Relaxed surfaces of Mg2RhFe3O8 (R-3m)

Miller indices refer to the conventional cell with roughly a = 6.0 Å, c = 14.6 Å. A slab's termination, or an adsorbate's site, needn't be the most stable one. Unless it was free, the lattice is the bulk crystal's, which may come from another functional.

A (01-12) slab with O2H added as an adsorbate (24 Fe, 1 H, 16 Mg, 66 O and 8 Rh atoms, net moment 1 μB), relaxed in r2SCAN+U with the first 30 atoms held:
115
Lattice="11.9862 0 0 0 11.9952 0 0 0 22.8187" pbc="T T F"
O 2.999 0.047 6.725
O 2.999 2.942 6.723
O 2.994 6.045 6.726
O 2.994 8.94 6.722
O 8.991 0.183 6.818
O 8.991 2.759 6.822
O 8.988 6.18 6.818
O 8.989 8.757 6.822
O 0.134 0.116 6.915
O 5.862 0.118 6.923
O 0.13 6.116 6.923
O 5.859 6.114 6.915
Fe 1.589 1.497 6.99
Fe 4.402 1.499 6.989
Fe 7.55 1.463 6.977
Fe 10.44 1.466 6.978
O 0.149 2.866 6.96
O 5.844 2.87 6.972
Mg 1.527 4.501 7.034
Mg 4.467 4.504 7.031
Fe 1.592 7.495 6.989
Fe 4.405 7.496 6.99
Fe 7.54 7.462 6.978
Fe 10.43 7.462 6.977
O 0.148 8.867 6.972
O 5.844 8.864 6.96
Mg 1.525 10.501 7.03
Mg 4.466 10.499 7.034
Mg 8.993 4.479 7.79
Mg 8.986 10.477 7.79
O 1.396 1.5 8.942
O 7.386 1.531 8.936
O 10.592 1.521 8.924
O 4.6 7.503 8.94
O 7.391 7.523 8.923
O 10.598 7.522 8.942
Rh 11.971 0.017 8.996
O 4.616 1.507 8.956
Fe 6.033 3.006 9.02
Fe 11.952 2.999 9.021
O 1.324 4.463 9.034
O 4.672 4.488 9.032
Rh 6.011 6.017 8.994
Rh 11.964 5.973 8.975
O 1.373 7.501 8.96
Fe 6.032 9.007 9.019
Fe 11.949 8.99 9.03
O 1.311 10.471 9.039
O 4.674 10.469 9.032
Rh 6.018 11.983 8.974
O 7.404 4.493 9.074
O 10.571 4.457 9.063
O 7.412 10.466 9.064
O 10.581 10.481 9.074
Mg 2.999 7.487 10.039
Mg 2.999 1.512 10.056
Mg 8.997 1.501 10.051
Mg 8.981 7.488 10.059
Fe 4.477 4.561 11.038
O 11.974 5.737 10.981
O 5.998 5.921 11.044
Fe 1.509 10.584 11.045
O 6.017 11.777 10.983
O 5.998 3.144 11.11
O 11.981 3.051 11.06
Fe 1.496 4.415 11.121
Fe 7.48 4.585 11.13
O 2.945 5.881 11.105
O 9.023 5.892 11.146
O 6.001 9.059 11.053
Fe 4.52 10.446 11.129
Fe 10.47 10.607 11.105
O 3.025 11.874 11.093
O 8.946 11.909 11.146
O 11.975 11.924 11.053
O 3.007 3.12 11.184
O 8.928 3.116 11.198
Fe 10.492 4.426 11.187
O 2.952 9.127 11.152
O 9.04 9.126 11.182
O 11.981 9.136 11.182
Fe 7.476 10.441 11.191
Mg 6.035 1.354 12.026
Mg 11.982 7.27 12.045
Mg 6.003 7.518 12.341
Mg 0.021 1.531 12.372
Fe 3.077 0.128 13.052
Fe 8.887 0.182 13.114
O 1.8 4.538 13.105
O 4.411 4.566 13.05
O 10.256 4.578 13.128
Fe 2.903 6.172 13.063
Fe 9.1 6.173 13.106
Rh 2.984 9.012 13.112
Rh 9.013 9.019 13.146
O 1.616 10.555 13.093
O 4.276 10.563 13.079
O 7.73 10.58 13.131
O 10.379 10.556 13.13
O 4.466 1.578 13.157
Rh 3.1 3.041 13.248
Rh 8.969 3.016 13.164
O 7.588 4.542 13.156
O 1.506 7.604 13.248
O 1.782 1.503 13.27
O 10.264 1.478 13.289
O 7.486 1.622 13.326
O 4.264 7.473 13.252
O 7.729 7.474 13.28
O 10.495 7.617 13.274
Mg 0.005 9.442 13.355
Mg 5.969 3.499 13.642
O 3.337 3.086 15.124
O 4.801 3.16 15.42
H 4.914 2.289 15.824

A (01-12) slab with O2H added as an adsorbate (24 Fe, 1 H, 16 Mg, 66 O and 8 Rh atoms, net moment 1 μB), relaxed in r2SCAN+U with the first 30 atoms held:
115
Lattice="11.9862 0 0 0 11.9952 0 0 0 22.8187" pbc="T T F"
O 2.999 0.047 6.725
O 2.999 2.942 6.723
O 2.994 6.045 6.726
O 2.994 8.94 6.722
O 8.991 0.183 6.818
O 8.991 2.759 6.822
O 8.988 6.18 6.818
O 8.989 8.757 6.822
O 0.134 0.116 6.915
O 5.862 0.118 6.923
O 0.13 6.116 6.923
O 5.859 6.114 6.915
Fe 1.589 1.497 6.99
Fe 4.402 1.499 6.989
Fe 7.55 1.463 6.977
Fe 10.44 1.466 6.978
O 0.149 2.866 6.96
O 5.844 2.87 6.972
Mg 1.527 4.501 7.034
Mg 4.467 4.504 7.031
Fe 1.592 7.495 6.989
Fe 4.405 7.496 6.99
Fe 7.54 7.462 6.978
Fe 10.43 7.462 6.977
O 0.148 8.867 6.972
O 5.844 8.864 6.96
Mg 1.525 10.501 7.03
Mg 4.466 10.499 7.034
Mg 8.993 4.479 7.79
Mg 8.986 10.477 7.79
O 1.397 1.503 8.943
O 7.386 1.527 8.935
O 10.593 1.521 8.923
O 4.599 7.505 8.94
O 7.391 7.52 8.924
O 10.595 7.526 8.943
Rh 11.973 0.019 8.997
O 4.617 1.505 8.955
Fe 6.035 3.006 9.019
Fe 11.951 3.005 9.022
O 1.319 4.467 9.034
O 4.667 4.488 9.029
Rh 6.01 6.016 8.993
Rh 11.959 5.976 8.975
O 1.37 7.504 8.96
Fe 6.034 9.003 9.016
Fe 11.951 8.992 9.03
O 1.317 10.475 9.042
O 4.673 10.466 9.032
Rh 6.019 11.979 8.972
O 7.402 4.491 9.075
O 10.567 4.461 9.064
O 7.413 10.462 9.063
O 10.584 10.482 9.075
Mg 2.997 7.5 10.036
Mg 3.001 1.525 10.056
Mg 8.998 1.492 10.052
Mg 8.98 7.476 10.062
Fe 4.469 4.573 11.028
O 11.956 5.745 10.98
O 5.996 5.919 11.044
Fe 1.519 10.602 11.044
O 6.025 11.766 10.978
O 5.987 3.134 11.099
O 11.974 3.055 11.06
Fe 1.482 4.432 11.135
Fe 7.467 4.57 11.143
O 2.938 5.899 11.102
O 6.002 9.052 11.053
Fe 4.528 10.442 11.12
Fe 10.476 10.598 11.109
O 3.045 11.89 11.102
O 8.953 11.898 11.145
O 11.981 11.927 11.054
O 2.999 3.135 11.19
O 8.923 3.108 11.196
Fe 10.482 4.424 11.19
O 9.007 5.881 11.153
O 0.005 9.142 11.186
O 2.954 9.139 11.155
O 9.046 9.115 11.183
Fe 7.484 10.43 11.191
Mg 6.026 1.342 12.013
Mg 11.972 7.274 12.052
Mg 5.994 7.511 12.345
Mg 0.02 1.535 12.362
O 4.405 4.56 13.03
Fe 3.124 0.137 13.06
Fe 8.888 0.172 13.112
O 1.755 4.585 13.11
O 10.239 4.568 13.133
Fe 2.875 6.188 13.054
Fe 9.087 6.16 13.112
Rh 2.99 9.028 13.116
Rh 9.015 9.004 13.147
O 10.389 10.536 13.133
O 1.637 10.587 13.097
O 4.298 10.567 13.077
O 7.737 10.569 13.129
O 1.815 1.528 13.233
O 4.488 1.604 13.188
Rh 8.96 3 13.161
Rh 3.084 3.063 13.236
O 7.558 4.505 13.165
O 10.268 1.469 13.287
O 7.487 1.6 13.303
O 4.254 7.473 13.264
O 7.719 7.465 13.289
O 1.491 7.644 13.257
O 10.48 7.591 13.276
Mg 0.04 9.454 13.352
Mg 5.934 3.419 13.634
O 3.295 3.265 15.103
O 4.755 3.232 15.442
H 4.749 3.904 16.137

A (01-12) slab with O2H added as an adsorbate (24 Fe, 1 H, 16 Mg, 66 O and 8 Rh atoms, net moment 1 μB), relaxed in r2SCAN+U with the first 30 atoms held:
115
Lattice="11.9862 0 0 0 11.9952 0 0 0 22.8187" pbc="T T F"
O 2.999 0.047 6.725
O 2.999 2.942 6.723
O 2.994 6.045 6.726
O 2.994 8.94 6.722
O 8.991 0.183 6.818
O 8.991 2.759 6.822
O 8.988 6.18 6.818
O 8.989 8.757 6.822
O 0.134 0.116 6.915
O 5.862 0.118 6.923
O 0.13 6.116 6.923
O 5.859 6.114 6.915
Fe 1.589 1.497 6.99
Fe 4.402 1.499 6.989
Fe 7.55 1.463 6.977
Fe 10.44 1.466 6.978
O 0.149 2.866 6.96
O 5.844 2.87 6.972
Mg 1.527 4.501 7.034
Mg 4.467 4.504 7.031
Fe 1.592 7.495 6.989
Fe 4.405 7.496 6.99
Fe 7.54 7.462 6.978
Fe 10.43 7.462 6.977
O 0.148 8.867 6.972
O 5.844 8.864 6.96
Mg 1.525 10.501 7.03
Mg 4.466 10.499 7.034
Mg 8.993 4.479 7.79
Mg 8.986 10.477 7.79
O 1.397 1.502 8.942
O 7.386 1.528 8.936
O 10.593 1.521 8.923
O 4.599 7.504 8.94
O 7.391 7.52 8.923
O 10.597 7.524 8.943
Rh 11.973 0.018 8.996
O 4.617 1.506 8.956
Fe 6.035 3.007 9.018
Fe 11.951 3.002 9.022
O 1.322 4.464 9.034
O 4.668 4.487 9.031
Rh 6.01 6.016 8.994
Rh 11.962 5.974 8.975
O 1.372 7.503 8.96
Fe 6.032 9.004 9.018
Fe 11.951 8.992 9.031
O 1.315 10.474 9.041
O 4.673 10.466 9.032
Rh 6.018 11.979 8.972
O 7.403 4.493 9.075
O 10.569 4.459 9.064
O 7.412 10.462 9.063
O 10.583 10.481 9.074
Mg 2.998 7.496 10.036
Mg 3 1.521 10.056
Mg 8.999 1.494 10.05
Mg 8.98 7.479 10.06
Fe 4.476 4.568 11.034
O 11.965 5.74 10.981
O 5.997 5.919 11.045
Fe 1.517 10.599 11.047
O 6.022 11.766 10.979
O 5.992 3.139 11.099
O 11.977 3.054 11.061
Fe 1.489 4.423 11.125
Fe 7.472 4.575 11.142
O 2.944 5.891 11.1
O 6.002 9.052 11.054
Fe 4.524 10.443 11.127
Fe 10.474 10.602 11.107
O 3.039 11.886 11.101
O 8.949 11.901 11.143
O 11.977 11.926 11.053
O 3.004 3.129 11.192
O 8.927 3.111 11.194
Fe 10.486 4.424 11.19
O 9.013 5.885 11.151
O 0.001 9.14 11.183
O 2.953 9.134 11.154
O 9.044 9.117 11.182
Fe 7.481 10.431 11.19
Mg 6.033 1.346 12.006
Mg 11.976 7.274 12.046
Mg 5.998 7.512 12.345
Mg 0.02 1.532 12.369
O 4.411 4.555 13.041
Fe 3.112 0.145 13.06
Fe 8.885 0.175 13.111
O 1.782 4.56 13.105
O 10.244 4.572 13.133
Fe 2.886 6.184 13.053
Fe 9.094 6.166 13.11
Rh 2.989 9.023 13.115
Rh 9.014 9.008 13.147
O 10.384 10.543 13.13
O 1.63 10.572 13.094
O 4.287 10.568 13.079
O 7.734 10.571 13.129
O 4.494 1.609 13.175
Rh 8.961 3.006 13.16
Rh 3.096 3.051 13.243
O 7.564 4.515 13.163
O 1.794 1.512 13.253
O 10.264 1.471 13.287
O 7.485 1.61 13.306
O 4.259 7.472 13.261
O 7.723 7.467 13.288
O 1.498 7.626 13.25
O 10.488 7.601 13.274
Mg 0.026 9.449 13.351
Mg 5.949 3.423 13.641
O 3.298 3.165 15.116
O 4.759 3.206 15.438
H 4.733 3.833 16.174

A (01-12) slab with O2H added as an adsorbate (24 Fe, 1 H, 16 Mg, 66 O and 8 Rh atoms, net moment 1 μB), relaxed in r2SCAN+U with the first 30 atoms held:
115
Lattice="11.9862 0 0 0 11.9952 0 0 0 22.8187" pbc="T T F"
O 2.999 0.047 6.725
O 2.999 2.942 6.723
O 2.994 6.045 6.726
O 2.994 8.94 6.722
O 8.991 0.183 6.818
O 8.991 2.759 6.822
O 8.988 6.18 6.818
O 8.989 8.757 6.822
O 0.134 0.116 6.915
O 5.862 0.118 6.923
O 0.13 6.116 6.923
O 5.859 6.114 6.915
Fe 1.589 1.497 6.99
Fe 4.402 1.499 6.989
Fe 7.55 1.463 6.977
Fe 10.44 1.466 6.978
O 0.149 2.866 6.96
O 5.844 2.87 6.972
Mg 1.527 4.501 7.034
Mg 4.467 4.504 7.031
Fe 1.592 7.495 6.989
Fe 4.405 7.496 6.99
Fe 7.54 7.462 6.978
Fe 10.43 7.462 6.977
O 0.148 8.867 6.972
O 5.844 8.864 6.96
Mg 1.525 10.501 7.03
Mg 4.466 10.499 7.034
Mg 8.993 4.479 7.79
Mg 8.986 10.477 7.79
O 1.395 1.502 8.941
O 7.381 1.531 8.938
O 10.589 1.522 8.923
O 4.597 7.499 8.941
O 7.389 7.518 8.923
O 10.601 7.527 8.94
Rh 11.97 0.017 8.992
O 4.617 1.506 8.959
Fe 6.023 2.995 9.032
Fe 11.95 3.004 9.017
O 1.323 4.468 9.035
O 4.675 4.482 9.041
Rh 6.008 6.014 8.994
Rh 11.964 5.978 8.973
O 1.376 7.503 8.96
Fe 6.029 9.003 9.018
Fe 11.957 8.994 9.034
O 1.316 10.478 9.043
O 4.673 10.465 9.029
Rh 6.018 11.977 8.97
O 7.395 4.482 9.072
O 10.571 4.463 9.058
O 7.41 10.46 9.058
O 10.584 10.478 9.071
Mg 2.997 7.493 10.045
Mg 2.996 1.524 10.056
Mg 8.992 1.493 10.053
Mg 8.985 7.487 10.051
O 11.978 3.056 11.05
Fe 4.462 4.577 11.049
O 11.97 5.748 10.975
O 5.994 5.917 11.047
O 6.021 11.754 10.971
O 11.972 11.92 11.042
Fe 1.488 4.42 11.126
Fe 7.494 4.596 11.112
O 2.937 5.894 11.123
O 9.027 5.895 11.139
O 6 9.05 11.051
Fe 4.518 10.438 11.132
Fe 1.522 10.607 11.056
Fe 10.474 10.592 11.106
O 3.052 11.893 11.105
O 8.951 11.893 11.136
O 3.035 3.143 11.165
O 5.988 3.139 11.179
O 8.935 3.121 11.18
Fe 10.494 4.432 11.183
O 0.006 9.14 11.185
O 2.949 9.136 11.154
O 9.045 9.115 11.179
Fe 7.483 10.425 11.186
Mg 5.988 1.282 12.056
Mg 0.001 7.274 12.055
Mg 11.974 1.517 12.332
Mg 6.001 7.516 12.346
Fe 3.113 0.175 13.073
Fe 8.882 0.173 13.103
Rh 8.963 3.015 13.144
O 7.589 4.545 13.132
O 1.691 4.601 13.129
O 4.363 4.577 13.096
O 10.256 4.575 13.126
Fe 2.899 6.192 13.075
Fe 9.097 6.168 13.106
Rh 2.99 9.041 13.117
Rh 9.017 9.012 13.144
O 10.387 10.548 13.128
O 1.629 10.585 13.097
O 4.288 10.589 13.08
O 7.73 10.571 13.123
O 1.754 1.509 13.177
Rh 3.01 3.06 13.229
O 10.253 1.475 13.272
O 4.491 1.635 13.266
O 7.489 1.611 13.273
O 4.261 7.492 13.251
O 7.729 7.472 13.276
O 1.505 7.639 13.263
O 10.491 7.605 13.274
Mg 5.962 3.445 13.397
Mg 0.03 9.455 13.361
H 1.397 4.098 14.782
O 2.97 3.128 15.115
O 1.814 3.723 15.608

A (01-12) slab with O2H added as an adsorbate (24 Fe, 1 H, 16 Mg, 66 O and 8 Rh atoms, net moment 1 μB), relaxed in r2SCAN+U with the first 30 atoms held:
115
Lattice="11.9862 0 0 0 11.9952 0 0 0 22.8187" pbc="T T F"
O 2.999 0.047 6.725
O 2.999 2.942 6.723
O 2.994 6.045 6.726
O 2.994 8.94 6.722
O 8.991 0.183 6.818
O 8.991 2.759 6.822
O 8.988 6.18 6.818
O 8.989 8.757 6.822
O 0.134 0.116 6.915
O 5.862 0.118 6.923
O 0.13 6.116 6.923
O 5.859 6.114 6.915
Fe 1.589 1.497 6.99
Fe 4.402 1.499 6.989
Fe 7.55 1.463 6.977
Fe 10.44 1.466 6.978
O 0.149 2.866 6.96
O 5.844 2.87 6.972
Mg 1.527 4.501 7.034
Mg 4.467 4.504 7.031
Fe 1.592 7.495 6.989
Fe 4.405 7.496 6.99
Fe 7.54 7.462 6.978
Fe 10.43 7.462 6.977
O 0.148 8.867 6.972
O 5.844 8.864 6.96
Mg 1.525 10.501 7.03
Mg 4.466 10.499 7.034
Mg 8.993 4.479 7.79
Mg 8.986 10.477 7.79
O 1.393 1.505 8.941
O 7.383 1.524 8.942
O 10.589 1.528 8.923
O 4.598 7.494 8.942
O 7.388 7.518 8.924
O 10.593 7.53 8.934
Rh 11.967 0.02 8.994
O 4.62 1.503 8.96
Fe 6.034 2.99 9.026
Fe 11.946 3.012 9.016
O 1.321 4.475 9.032
O 4.683 4.471 9.039
Rh 6.009 6.013 8.996
Rh 11.964 5.991 8.979
O 1.383 7.504 8.957
Fe 6.024 9 9.02
Fe 11.949 8.997 9.025
O 1.318 10.484 9.031
O 4.669 10.461 9.032
Rh 6.013 11.969 8.974
O 7.4 4.482 9.075
O 10.569 4.475 9.066
O 7.408 10.455 9.06
O 10.574 10.49 9.073
Mg 2.994 1.474 10.041
Mg 8.999 1.503 10.058
Mg 2.998 7.492 10.059
Mg 8.985 7.508 10.054
O 11.975 3.069 11.047
Fe 4.493 4.561 11.038
O 11.972 5.804 10.995
Fe 1.511 10.55 11.035
O 5.998 11.732 10.976
O 11.978 11.917 11.046
Fe 1.472 4.447 11.119
Fe 7.515 4.614 11.107
O 2.982 5.86 11.105
O 6.001 5.921 11.054
O 9.034 5.922 11.149
O 6.004 9.045 11.055
O 11.977 9.136 11.106
Fe 4.494 10.403 11.142
Fe 10.493 10.588 11.117
O 3.04 11.867 11.109
O 8.95 11.899 11.137
O 3.043 3.117 11.15
O 6.003 3.133 11.181
O 8.946 3.141 11.182
Fe 10.51 4.465 11.189
O 2.981 9.106 11.182
O 9.051 9.124 11.204
Fe 7.482 10.429 11.182
Mg 6 1.266 12.044
Mg 11.972 7.369 12.082
Mg 11.981 1.531 12.335
Mg 5.986 7.53 12.355
O 1.572 10.507 13.031
Fe 3.108 0.144 13.071
Fe 8.873 0.192 13.097
Rh 3.014 2.973 13.11
Rh 8.972 3.037 13.146
O 1.711 4.508 13.069
O 4.385 4.529 13.105
O 7.602 4.571 13.132
O 10.256 4.595 13.129
Fe 2.945 6.036 13.067
Fe 9.101 6.192 13.118
O 4.203 10.526 13.119
O 7.704 10.591 13.121
O 4.207 7.509 13.238
Rh 2.895 8.983 13.235
Rh 8.996 9.033 13.169
O 10.347 10.596 13.16
O 1.731 1.44 13.252
O 10.252 1.49 13.27
O 4.496 1.579 13.251
O 7.479 1.642 13.274
O 1.558 7.422 13.255
O 7.719 7.487 13.286
O 10.483 7.64 13.341
Mg 6.01 3.427 13.365
Mg 11.943 9.657 13.738
H 1.148 7.912 14.779
O 2.529 9.163 15.097
O 1.122 8.776 15.301

A (01-12) slab (24 Fe, 16 Mg, 64 O and 8 Rh atoms), relaxed in r2SCAN+U with the first 30 atoms held:
112
Lattice="11.9862 0 0 0 11.9952 0 0 0 22.8187" pbc="T T F"
O 2.999 0.047 6.725
O 2.999 2.942 6.723
O 2.994 6.045 6.726
O 2.994 8.94 6.722
O 8.991 0.183 6.818
O 8.991 2.759 6.822
O 8.988 6.18 6.818
O 8.989 8.757 6.822
O 0.134 0.116 6.915
O 5.862 0.118 6.923
O 0.13 6.116 6.923
O 5.859 6.114 6.915
Fe 1.589 1.497 6.99
Fe 4.402 1.499 6.989
Fe 7.55 1.463 6.977
Fe 10.44 1.466 6.978
O 0.149 2.866 6.96
O 5.844 2.87 6.972
Mg 1.527 4.501 7.034
Mg 4.467 4.504 7.031
Fe 1.592 7.495 6.989
Fe 4.405 7.496 6.99
Fe 7.54 7.462 6.978
Fe 10.43 7.462 6.977
O 0.148 8.867 6.972
O 5.844 8.864 6.96
Mg 1.525 10.501 7.03
Mg 4.466 10.499 7.034
Mg 8.993 4.479 7.79
Mg 8.986 10.477 7.79
O 1.395 1.501 8.941
O 7.38 1.531 8.939
O 10.59 1.523 8.922
O 4.599 7.499 8.941
O 7.389 7.52 8.922
O 10.6 7.528 8.938
Rh 11.969 0.017 8.994
O 4.618 1.506 8.959
Fe 6.022 2.995 9.034
Fe 11.953 3.006 9.02
O 1.322 4.467 9.03
O 4.679 4.48 9.046
Rh 6.011 6.015 8.994
Rh 11.962 5.978 8.97
O 1.375 7.503 8.959
Fe 6.027 9.004 9.02
Fe 11.958 8.993 9.035
O 1.315 10.478 9.045
O 4.671 10.465 9.031
Rh 6.017 11.976 8.97
O 7.397 4.481 9.072
O 10.57 4.462 9.059
O 7.409 10.459 9.059
O 10.583 10.479 9.072
Mg 2.996 1.496 10.043
Mg 2.997 7.494 10.042
Mg 8.994 1.493 10.051
Mg 8.986 7.491 10.051
O 11.964 5.751 10.97
O 6.008 5.924 11.046
O 6.015 11.749 10.97
O 11.971 11.922 11.046
O 11.981 3.05 11.054
Fe 1.479 4.435 11.141
Fe 4.478 4.603 11.063
Fe 7.506 4.598 11.105
O 2.951 5.894 11.114
O 9.031 5.898 11.138
O 5.998 9.047 11.054
Fe 4.513 10.433 11.142
Fe 1.514 10.6 11.064
Fe 10.473 10.596 11.105
O 3.042 11.891 11.115
O 8.948 11.896 11.137
O 3.047 3.136 11.153
O 5.993 3.138 11.187
O 8.937 3.12 11.181
Fe 10.499 4.426 11.186
O 0 9.136 11.186
O 2.947 9.133 11.152
O 9.043 9.118 11.181
Fe 7.479 10.424 11.186
Mg 5.994 1.268 12.063
Mg 11.985 7.266 12.062
Mg 11.983 1.52 12.355
Mg 5.997 7.517 12.354
Fe 3.102 0.167 13.079
Fe 8.884 0.172 13.103
Rh 3.008 3.026 13.116
Rh 8.966 3.017 13.146
O 1.712 4.581 13.086
O 4.371 4.568 13.099
O 7.598 4.553 13.13
O 10.255 4.577 13.125
Fe 2.891 6.164 13.078
Fe 9.096 6.17 13.103
Rh 2.985 9.023 13.116
Rh 9.013 9.015 13.146
O 1.621 10.565 13.1
O 4.28 10.579 13.086
O 7.724 10.574 13.124
O 10.381 10.551 13.13
O 1.738 1.477 13.259
O 10.251 1.475 13.283
O 4.49 1.627 13.265
O 7.49 1.613 13.28
O 4.256 7.474 13.259
O 7.728 7.473 13.283
O 1.503 7.623 13.264
O 10.492 7.612 13.281
Mg 5.975 3.45 13.359
Mg 0.017 9.444 13.358

A (01-12) slab with OH added as an adsorbate (24 Fe, 1 H, 16 Mg, 65 O and 8 Rh atoms, net moment 3 μB), relaxed in r2SCAN+U with the first 30 atoms held:
114
Lattice="11.9862 0 0 0 11.9952 0 0 0 22.8187" pbc="T T F"
Mg 5.988 3.44 6.722
Mg 0.003 9.438 6.722
O 1.723 1.463 7.027
O 10.266 1.46 7.028
O 4.503 1.642 6.972
O 7.487 1.633 6.973
O 4.271 7.461 7.027
O 7.715 7.458 7.028
O 1.492 7.638 6.972
O 10.494 7.632 6.973
Fe 3.102 0.156 7.177
Fe 8.886 0.154 7.173
Rh 3 3.011 7.161
Rh 8.985 3.007 7.16
O 4.406 4.514 7.158
O 7.578 4.507 7.157
O 1.726 4.574 7.208
O 10.256 4.572 7.206
Fe 2.892 6.153 7.177
Fe 9.095 6.152 7.173
Rh 2.993 9.008 7.161
Rh 8.994 9.005 7.16
O 1.587 10.511 7.158
O 10.401 10.506 7.156
O 4.267 10.573 7.207
O 7.723 10.569 7.206
Mg 0.002 1.53 7.996
Mg 5.992 7.528 7.996
Mg 5.993 1.364 8.199
Mg 0.001 7.361 8.198
O 8.948 3.141 9.12
O 3.04 3.15 9.12
O 5.998 3.152 9.121
Fe 10.497 4.479 9.143
O 2.967 5.903 9.141
O 9.014 5.925 9.148
O 2.956 9.146 9.122
O 9.028 9.122 9.127
O 11.984 9.15 9.123
Fe 7.479 10.466 9.139
O 3.028 11.897 9.143
O 8.963 11.909 9.141
Fe 1.482 4.474 9.159
Fe 4.5 4.597 9.188
Fe 7.494 4.598 9.165
O 6.014 5.931 9.223
Fe 4.517 10.466 9.166
Fe 1.499 10.59 9.188
Fe 10.48 10.584 9.168
O 11.968 11.923 9.24
O 11.978 3.092 9.252
O 11.972 5.815 9.308
O 6.009 9.075 9.261
O 6.009 11.81 9.304
Mg 2.984 1.503 10.215
Mg 9.004 1.504 10.235
Mg 3.016 7.5 10.219
Mg 8.951 7.499 10.284
Fe 6.029 3.02 11.216
O 4.683 4.503 11.213
O 7.403 4.502 11.205
Fe 11.955 9.021 11.217
O 1.314 10.497 11.224
O 7.411 10.496 11.234
O 10.572 10.497 11.215
Rh 6.017 0.008 11.316
Rh 11.963 0.029 11.289
O 1.383 1.521 11.317
O 4.615 1.522 11.28
O 7.384 1.552 11.332
Fe 11.946 3.03 11.276
O 1.322 4.485 11.275
O 10.562 4.498 11.256
Rh 6.022 6.034 11.284
Rh 11.969 6.001 11.32
O 1.383 7.517 11.283
O 4.61 7.52 11.324
O 10.611 7.54 11.32
Fe 6.052 9.008 11.289
O 4.687 10.48 11.276
O 10.59 1.547 11.373
O 7.405 7.533 11.509
Mg 8.955 4.527 12.515
Mg 8.971 10.516 12.506
Fe 4.405 1.511 13.225
Mg 4.485 4.502 13.239
Fe 1.599 7.503 13.226
Fe 1.587 1.499 13.256
Fe 7.535 1.507 13.292
Fe 10.432 1.516 13.322
O 0.141 2.855 13.342
O 5.852 2.882 13.269
Mg 1.52 4.497 13.289
O 5.911 6.147 13.309
Fe 4.425 7.505 13.269
Fe 10.452 7.506 13.269
O 5.882 8.848 13.317
O 0.136 8.864 13.272
Mg 1.522 10.504 13.25
Mg 4.495 10.51 13.293
O 0.132 0.123 13.362
O 5.867 0.152 13.391
O 0.134 6.141 13.394
O 8.953 6.271 13.444
O 8.963 8.743 13.372
O 3.001 0.058 13.518
O 8.988 0.23 13.459
O 8.977 2.805 13.478
O 3.005 2.95 13.527
O 3.02 6.055 13.518
Fe 7.514 7.52 13.457
O 3.002 8.944 13.528
O 7.348 7.502 15.224
H 7.876 6.749 15.522

A (01-12) slab with OH added as an adsorbate (24 Fe, 1 H, 16 Mg, 65 O and 8 Rh atoms, net moment 1 μB), relaxed in r2SCAN+U with the first 30 atoms held:
114
Lattice="11.9862 0 0 0 11.9952 0 0 0 22.8187" pbc="T T F"
Mg 5.988 3.44 6.722
Mg 0.003 9.438 6.722
O 1.723 1.463 7.027
O 10.266 1.46 7.028
O 4.503 1.642 6.972
O 7.487 1.633 6.973
O 4.271 7.461 7.027
O 7.715 7.458 7.028
O 1.492 7.638 6.972
O 10.494 7.632 6.973
Fe 3.102 0.156 7.177
Fe 8.886 0.154 7.173
Rh 3 3.011 7.161
Rh 8.985 3.007 7.16
O 4.406 4.514 7.158
O 7.578 4.507 7.157
O 1.726 4.574 7.208
O 10.256 4.572 7.206
Fe 2.892 6.153 7.177
Fe 9.095 6.152 7.173
Rh 2.993 9.008 7.161
Rh 8.994 9.005 7.16
O 1.587 10.511 7.158
O 10.401 10.506 7.156
O 4.267 10.573 7.207
O 7.723 10.569 7.206
Mg 0.002 1.53 7.996
Mg 5.992 7.528 7.996
Mg 5.993 1.364 8.199
Mg 0.001 7.361 8.198
O 3.039 3.148 9.115
O 8.949 3.137 9.116
O 6.003 3.155 9.114
O 2.971 5.904 9.136
O 9.013 5.924 9.145
O 2.958 9.146 9.117
O 9.028 9.118 9.125
O -0.001 9.155 9.109
O 3.026 11.901 9.135
O 8.962 11.91 9.135
O 11.98 3.094 9.244
Fe 1.482 4.477 9.172
Fe 10.5 4.485 9.153
Fe 4.501 4.591 9.197
Fe 7.498 4.593 9.171
O 6.016 5.936 9.234
Fe 4.524 10.465 9.19
Fe 7.476 10.458 9.155
Fe 1.495 10.591 9.199
Fe 10.482 10.582 9.173
O 11.967 11.926 9.229
O 11.973 5.813 9.293
O 6.005 9.081 9.258
O 6.017 11.811 9.297
Mg 2.984 1.501 10.216
Mg 9.002 1.499 10.24
Mg 3.015 7.501 10.221
Mg 8.929 7.491 10.31
Fe 6.024 3.013 11.229
O 4.662 4.476 11.203
O 7.396 4.519 11.214
O 10.565 4.49 11.24
Fe 11.945 9.011 11.226
O 1.313 10.499 11.214
O 7.421 10.491 11.247
O 10.578 10.506 11.2
Rh 6.02 0.004 11.313
Rh 11.965 0.034 11.28
O 1.384 1.525 11.312
O 4.617 1.515 11.272
O 7.385 1.554 11.334
Fe 11.947 3.026 11.273
O 1.326 4.482 11.266
Rh 6.002 6.019 11.292
Rh 11.97 6 11.308
O 1.375 7.516 11.264
O 4.611 7.498 11.324
O 10.609 7.538 11.32
Fe 6.074 8.988 11.327
O 4.682 10.488 11.252
O 10.59 1.547 11.369
O 7.365 7.515 11.487
Mg 8.991 4.54 12.539
Mg 9.011 10.522 12.527
Fe 4.4 1.501 13.222
Mg 4.437 4.486 13.232
Fe 1.591 7.511 13.217
Mg 1.504 10.501 13.249
Fe 1.582 1.501 13.254
Fe 7.532 1.509 13.296
Fe 10.428 1.524 13.322
O 0.133 2.86 13.334
O 5.842 2.876 13.262
Mg 1.494 4.503 13.291
O 5.788 6.071 13.253
Fe 4.41 7.511 13.295
Fe 10.441 7.516 13.297
O 0.156 8.878 13.257
O 5.757 8.894 13.32
Mg 4.462 10.504 13.274
O 0.126 0.127 13.35
O 5.861 0.151 13.381
O 0.156 6.138 13.37
O 2.99 0.059 13.507
O 8.988 0.243 13.46
O 8.974 2.806 13.473
O 2.991 2.949 13.525
O 3 6.077 13.513
O 9.058 6.225 13.493
O 9.076 8.827 13.462
O 2.97 8.943 13.515
Fe 7.582 7.544 13.673
O 7.071 7.478 15.456
H 7.52 6.802 15.973
